Relaxed surfaces of InScO3 (R3c)

Miller indices refer to the conventional cell with roughly a = 5.4 Å, c = 14.2 Å. A slab's termination, or an adsorbate's site, needn't be the most stable one. Unless it was free, the lattice is the bulk crystal's, which may come from another functional.

A (01-12) slab (6 In, 18 O and 6 Sc atoms), relaxed in r2SCAN with the first 10 atoms held:
30
Lattice="5.4116 0 0 0 5.7451 0 0 0 25.1163" pbc="T T F"
O 3.574 1.198 11.383
O 4.544 4.071 11.383
Sc 0 2.076 11.718
Sc 2.706 4.949 11.718
O 1.089 0.492 12.472
O 1.617 3.365 12.472
In 2.706 1.787 13.393
In 0 4.659 13.393
O 4.662 2.547 13.733
O 3.455 5.42 13.733
O 1.791 0.788 7.531
O 0.915 3.661 7.531
Sc 0.159 1.813 7.892
Sc 2.547 4.686 7.892
O 4.314 0.198 8.474
O 3.804 3.07 8.474
In 2.761 1.489 9.416
In 5.357 4.362 9.416
O 0.759 2.169 9.836
O 1.947 5.041 9.836
O 1.822 1.505 15.284
O 0.884 4.377 15.284
Sc 5.4 2.381 15.677
Sc 2.718 5.254 15.677
O 4.331 0.786 16.519
O 3.786 3.659 16.519
In 2.591 2.057 17.267
In 0.115 4.93 17.267
O 1.943 0.086 17.619
O 0.763 2.959 17.619

A (11-20) slab (8 In, 24 O and 8 Sc atoms), relaxed in r2SCAN:
40
Lattice="5.7451 0 0 0.6475 7.8659 0 0 0 25.195" pbc="T T F"
O 5.807 1.731 7.565
O 4.1 4.778 7.812
O 2.631 7.064 7.882
Sc 1.575 1.075 8.524
In 4.446 2.852 8.526
Sc 2.237 5.165 8.588
In 4.614 6.743 8.612
O 2.24 3.117 9.122
O 3.723 0.834 9.376
O 0.502 5.85 9.591
O 3.332 5.777 10.261
O 0.847 0.809 10.412
O 5.126 3.157 10.527
Sc 4.594 1.171 11.235
In 1.495 2.809 11.165
Sc 4.969 5.048 11.279
In 1.757 6.768 11.272
O 5.4 7.089 11.972
O 1.216 4.722 12.083
O 3.017 1.905 12.313
O 5.89 1.905 12.882
O 4.089 4.722 13.112
O 2.528 7.089 13.223
Sc 2.096 5.048 13.916
In 4.629 6.768 13.922
Sc 1.721 1.171 13.96
In 4.368 2.809 14.03
O 2.254 3.157 14.668
O 3.72 0.809 14.783
O 6.204 5.777 14.934
O 3.375 5.85 15.604
O 0.851 0.834 15.819
O 5.112 3.117 16.073
Sc 5.109 5.165 16.607
In 1.741 6.743 16.583
Sc 4.448 1.075 16.671
In 1.573 2.852 16.669
O 5.503 7.064 17.313
O 1.227 4.778 17.383
O 2.934 1.731 17.63

A (0001) slab (6 In, 18 O and 6 Sc atoms), relaxed in r2SCAN with the first 10 atoms held:
30
Lattice="5.4116 0 0 -2.7058 4.6866 0 0 0 28.696" pbc="T T F"
In 0 3.124 12.271
O 1.617 0.068 13.095
O 4.544 1.366 13.095
O 1.957 3.252 13.095
Sc 2.706 1.562 14.014
In 0 0 14.682
O 3.455 0.128 15.505
O 1.089 1.631 15.505
O 3.574 2.928 15.505
Sc 0 3.124 16.425
In 0 0 8.126
O 1.976 0.052 8.274
O 4.379 1.686 8.274
O 1.763 2.949 8.274
Sc 0 3.124 9.222
In 2.706 1.562 9.66
O 0.767 1.656 10.672
O -1.655 3.195 10.672
O 0.888 4.523 10.672
Sc 0 0 11.613
In 2.706 1.562 17.065
O -0.76 1.657 17.944
O 1.651 3.2 17.944
O -0.891 4.516 17.944
Sc 0 0 19.012
In 0 3.124 19.421
O 3.73 0.016 20.357
O 0.854 1.448 20.357
O 3.533 3.223 20.357
Sc 2.706 1.562 20.798

A (10-14) slab (16 In, 48 O and 16 Sc atoms), relaxed in r2SCAN with the first 36 atoms held:
80
Lattice="7.8925 0 0 0 10.8232 0 0 0 26.3514" pbc="T T F"
O 7.033 1.957 11.231
O 3.087 3.455 11.231
O 7.033 7.368 11.231
O 3.087 8.867 11.231
Sc 1.04 2.706 11.535
Sc 4.986 2.706 11.535
Sc 1.04 8.117 11.535
Sc 4.986 8.117 11.535
In 2.685 0 11.961
In 6.631 0 11.961
In 2.685 5.412 11.961
In 6.631 5.412 11.961
O 4.58 0.868 12.383
O 0.633 4.544 12.383
O 4.58 6.279 12.383
O 0.633 9.956 12.383
O 1.661 1.617 13.176
O 5.607 3.795 13.176
O 1.661 7.029 13.176
O 5.607 9.206 13.176
O 6.797 0.749 14.094
O 2.851 4.662 14.094
O 6.797 6.161 14.094
O 2.851 10.074 14.094
Sc 0.804 0 14.398
Sc 4.751 0 14.398
Sc 0.804 5.412 14.398
Sc 4.751 5.412 14.398
In 2.449 2.706 14.824
In 6.395 2.706 14.824
In 2.449 8.117 14.824
In 6.395 8.117 14.824
O 4.344 1.838 15.246
O 0.398 3.574 15.246
O 4.344 7.25 15.246
O 0.398 8.985 15.246
O 2.026 1.69 7.623
O 5.973 3.722 7.623
O 7.343 6.22 8.311
O 3.397 10.015 8.311
O 7.13 0.541 8.375
O 3.184 4.871 8.375
Sc 1.369 0.197 8.577
Sc 5.316 5.215 8.577
Sc 5.168 0.069 8.789
Sc 1.221 5.342 8.789
In 6.904 2.572 8.989
In 2.958 2.84 8.989
In 6.921 8.024 9.183
In 2.975 8.21 9.183
O 4.863 7.31 9.328
O 0.917 8.925 9.328
O 4.755 1.809 9.561
O 0.809 3.603 9.561
O 1.9 6.548 10.275
O 5.846 9.687 10.275
O 1.849 1.064 10.358
O 5.796 4.347 10.358
O 1.454 1.158 16.034
O 5.4 4.253 16.034
O 1.451 6.462 15.971
O 5.398 9.773 15.971
O 6.612 7.403 16.922
O 2.666 8.831 16.922
O 6.514 1.91 17.136
O 2.568 3.501 17.136
Sc 4.451 2.605 17.156
Sc 0.504 2.806 17.156
Sc 4.569 8.079 17.408
Sc 0.623 8.156 17.408
In 6.249 5.493 17.586
In 2.303 10.742 17.586
In 2.234 5.529 17.768
In 6.18 10.706 17.768
O 3.948 0.989 18.075
O 0.002 4.422 18.075
O 4.304 6.071 18.082
O 0.358 10.164 18.082
O 1.267 6.981 18.75
O 5.213 9.254 18.75
